Relaxed crystal structures

Mn2TiO6 (P42/mnm), relaxed in r2SCAN:
{"group": "P4_2/mnm", "cell": {"a": 4.463, "c": 8.668}, "sites": [["Ti", "2a", 0, 0, 0], ["Mn", "4e", 0, 0, 0.3329], ["O", "4f", 0.3118, 0.3118, 0], ["O", "8j", 0.3014, 0.3014, 0.3304]]}

PdTi2O6 (P42/mnm), relaxed in r2SCAN:
{"group": "P4_2/mnm", "cell": {"a": 4.584, "c": 9.01}, "sites": [["Pd", "2a", 0, 0, 0], ["Ti", "4e", 0, 0, 0.3332], ["O", "4f", 0.3068, 0.3068, 0], ["O", "8j", 0.3047, 0.3047, 0.3289]]}

Cu3TiO4 (C2/m), relaxed in r2SCAN:
{"group": "C2/m", "cell": {"a": 11.674, "b": 2.936, "c": 5.77, "beta": 106.74}, "sites": [["Ti", "2a", 0, 0, 0], ["Cu", "2d", 0, 0.5, 0.5], ["Cu", "4i", 0.2344, 0, 0.793], ["O", "4i", 0.071, 0, 0.7205], ["O", "4i", 0.6042, 0, 0.1547]]}

Pt2TiO6 (P42/mnm), relaxed in r2SCAN:
{"group": "P4_2/mnm", "cell": {"a": 4.57, "c": 9.266}, "sites": [["Pt", "4e", 0, 0, 0.3319], ["Ti", "2a", 0, 0, 0], ["O", "4f", 0.306, 0.306, 0], ["O", "8j", 0.3071, 0.3071, 0.3396]]}

NiPt2O6 (Pnnm), no spin, relaxed in r2SCAN:
{"group": "Pnnm", "cell": {"a": 4.405, "b": 4.475, "c": 9.17}, "sites": [["Ni", "2a", 0, 0, 0], ["Pt", "4e", 0, 0, 0.3327], ["O", "4g", 0.2596, 0.3411, 0], ["O", "8h", 0.2679, 0.354, 0.3387]]}

PbTi15O32 (P-4m2), relaxed in r2SCAN:
{"group": "P-4m2", "cell": {"a": 7.589, "c": 9.744}, "sites": [["Pb", "1a", 0, 0, 0], ["Ti", "1b", 0.5, 0.5, 0], ["Ti", "2g", 0, 0.5, -0.0019], ["Ti", "4i", 0.2527, 0.2527, 0.5], ["Ti", "4j", 0.2558, 0, 0.7384], ["Ti", "4k", 0.2514, 0.5, 0.7499], ["O", "2e", 0, 0, 0.2218], ["O", "2f", 0.5, 0.5, 0.2062], ["O", "2g", 0, 0.5, 0.2188], ["O", "2g", 0, 0.5, 0.7958], ["O", "8l", 0.2525, 0.252, 0.2968], ["O", "4j", 0.2654, 0, 0.9435], ["O", "4j", 0.2516, 0, 0.5393], ["O", "4k", 0.2514, 0.5, 0.9538], ["O", "4k", 0.2509, 0.5, 0.5426]]}

PtTiO4 (Cmmm), relaxed in r2SCAN:
{"group": "Cmmm", "cell": {"a": 6.483, "b": 6.432, "c": 3.07}, "sites": [["Ti", "2a", 0, 0, 0], ["Pt", "2c", 0.5, 0, 0.5], ["O", "4g", 0.3034, 0, 0], ["O", "4j", 0, 0.1903, 0.5]]}

PtTi7O16 (P-42m), relaxed in r2SCAN:
{"group": "P-42m", "cell": {"a": 5.4, "c": 9.473}, "sites": [["Pt", "1a", 0, 0, 0], ["Ti", "1d", 0.5, 0.5, 0], ["Ti", "2f", 0.5, 0, 0.5], ["Ti", "4n", 0.2522, 0.2522, 0.2511], ["O", "2g", 0, 0, 0.2115], ["O", "2h", 0.5, 0.5, 0.2094], ["O", "4m", 0, 0.5, 0.292], ["O", "4n", 0.2548, 0.2548, 0.0411], ["O", "4n", 0.2497, 0.2497, 0.4591]]}

PtTi15O32 (P-4m2), relaxed in r2SCAN:
{"group": "P-4m2", "cell": {"a": 7.592, "c": 9.544}, "sites": [["Pt", "1a", 0, 0, 0], ["Ti", "1b", 0.5, 0.5, 0], ["Ti", "2g", 0, 0.5, -0.008], ["Ti", "4i", 0.2502, 0.2502, 0.5], ["Ti", "4j", 0.2543, 0, 0.7495], ["Ti", "4k", 0.2525, 0.5, 0.7489], ["O", "2e", 0, 0, 0.2096], ["O", "2f", 0.5, 0.5, 0.21], ["O", "2g", 0, 0.5, 0.2066], ["O", "2g", 0, 0.5, 0.7897], ["O", "8l", 0.2504, 0.2516, 0.2927], ["O", "4j", 0.2566, 0, 0.9609], ["O", "4j", 0.2487, 0, 0.5432], ["O", "4k", 0.2524, 0.5, 0.9547], ["O", "4k", 0.249, 0.5, 0.5406]]}

PtTi15O32 (Fmmm), relaxed in r2SCAN:
{"group": "Fmmm", "cell": {"a": 12.993, "b": 13.025, "c": 11.848}, "sites": [["Pt", "4a", 0, 0, 0], ["Ti", "4b", 0, 0, 0.5], ["Ti", "8i", 0, 0, 0.2523], ["Ti", "8e", 0.25, 0.25, 0], ["Ti", "8f", 0.25, 0.25, 0.25], ["Ti", "16n", 0.2505, 0, 0.1258], ["Ti", "16m", 0, 0.2497, 0.1249], ["O", "8g", 0.1528, 0, 0], ["O", "8g", 0.3468, 0, 0], ["O", "16n", 0.1526, 0, 0.25], ["O", "16o", 0.0975, 0.2491, 0], ["O", "16l", 0.0976, 0.25, 0.25], ["O", "16m", 0, 0.0993, 0.1291], ["O", "16m", 0, 0.0974, 0.3757], ["O", "32p", 0.2506, 0.1525, 0.125]]}

PtTi15O32 (C2), relaxed in r2SCAN:
{"group": "C2", "cell": {"a": 9.081, "b": 11.038, "c": 9.83, "beta": 90.13}, "sites": [["Pt", "2a", 0, 0.0711, 0], ["Ti", "2a", 0, 0.588, 0], ["Ti", "2b", 0, 0.0883, 0.5], ["Ti", "2b", 0, 0.5893, 0.5], ["Ti", "4c", -0.001, 0.4137, 0.2502], ["Ti", "4c", -0.0022, 0.9098, 0.2542], ["Ti", "4c", 0.2425, 0.3325, 0.0032], ["Ti", "4c", 0.2473, 0.337, 0.4991], ["Ti", "4c", 0.2476, 0.1608, 0.2497], ["Ti", "4c", 0.2514, 0.1631, 0.7498], ["O", "4c", 0.135, 0.1938, 0.0869], ["O", "4c", 0.6355, 0.1906, 0.0849], ["O", "4c", 0.1356, 0.1914, 0.5835], ["O", "4c", 0.6357, 0.1913, 0.5846], ["O", "4c", 0.3628, 0.3088, 0.1659], ["O", "4c", 0.8642, 0.3093, 0.1655], ["O", "4c", 0.3644, 0.3088, 0.665], ["O", "4c", 0.8654, 0.3097, 0.6646], ["O", "4c", 0.1141, 0.0583, 0.3355], ["O", "4c", 0.6143, 0.0593, 0.3353], ["O", "4c", 0.116, 0.0586, 0.8288], ["O", "4c", 0.6144, 0.0593, 0.8346], ["O", "4c", 0.385, 0.4406, 0.4159], ["O", "4c", 0.8854, 0.441, 0.415], ["O", "4c", 0.3824, 0.44, 0.9124], ["O", "4c", 0.8862, 0.4418, 0.915]]}

PtTi15O32 (P1), relaxed in r2SCAN:
{"group": "P1", "cell": {"a": 9.188, "b": 5.461, "c": 10.31, "alpha": 90.02, "beta": 89.94, "gamma": 89.9}, "sites": [["Pt", "1a", 0.1279, 0.1122, 0.4365], ["Ti", "1a", 0.1287, 0.0904, 0.9315], ["Ti", "1a", 0.3692, 0.909, 0.1817], ["Ti", "1a", 0.3694, 0.9053, 0.6828], ["Ti", "1a", 0.8735, 0.6039, 0.3204], ["Ti", "1a", 0.8687, 0.5933, 0.8186], ["Ti", "1a", 0.6301, 0.4041, 0.0709], ["Ti", "1a", 0.6251, 0.4025, 0.5691], ["Ti", "1a", 0.8705, 0.9044, 0.0682], ["Ti", "1a", 0.8663, 0.8977, 0.5684], ["Ti", "1a", 0.63, 0.1013, 0.3174], ["Ti", "1a", 0.628, 0.0963, 0.8197], ["Ti", "1a", 0.1298, 0.4056, 0.1778], ["Ti", "1a", 0.1297, 0.4099, 0.6865], ["Ti", "1a", 0.3725, 0.6044, 0.4275], ["Ti", "1a", 0.3742, 0.5953, 0.9331], ["O", "1a", 0.01, 0.1483, 0.0895], ["O", "1a", 0.0101, 0.1435, 0.5965], ["O", "1a", 0.4891, 0.8554, 0.3409], ["O", "1a", 0.4908, 0.8507, 0.8423], ["O", "1a", 0.9893, 0.6478, 0.1584], ["O", "1a", 0.9887, 0.6459, 0.6592], ["O", "1a", 0.51, 0.3539, 0.4079], ["O", "1a", 0.5102, 0.3506, 0.908], ["O", "1a", 0.9868, 0.8408, 0.4085], ["O", "1a", 0.99, 0.8493, 0.9079], ["O", "1a", 0.5116, 0.149, 0.157], ["O", "1a", 0.5103, 0.149, 0.6591], ["O", "1a", 0.0053, 0.3435, 0.3374], ["O", "1a", 0.0105, 0.3502, 0.841], ["O", "1a", 0.4896, 0.6478, 0.0911], ["O", "1a", 0.4884, 0.6495, 0.5913], ["O", "1a", 0.2325, 0.1143, 0.2637], ["O", "1a", 0.2322, 0.112, 0.7695], ["O", "1a", 0.2698, 0.8901, 0.0178], ["O", "1a", 0.2679, 0.8843, 0.523], ["O", "1a", 0.7685, 0.6097, 0.4827], ["O", "1a", 0.7699, 0.6102, 0.9817], ["O", "1a", 0.7285, 0.3917, 0.2317], ["O", "1a", 0.7297, 0.3899, 0.732], ["O", "1a", 0.7689, 0.8907, 0.2308], ["O", "1a", 0.7696, 0.8894, 0.732], ["O", "1a", 0.7293, 0.1098, 0.4814], ["O", "1a", 0.731, 0.1106, 0.9815], ["O", "1a", 0.2306, 0.39, 0.0176], ["O", "1a", 0.2326, 0.3944, 0.5175], ["O", "1a", 0.2688, 0.6132, 0.2674], ["O", "1a", 0.2694, 0.6114, 0.7693]]}
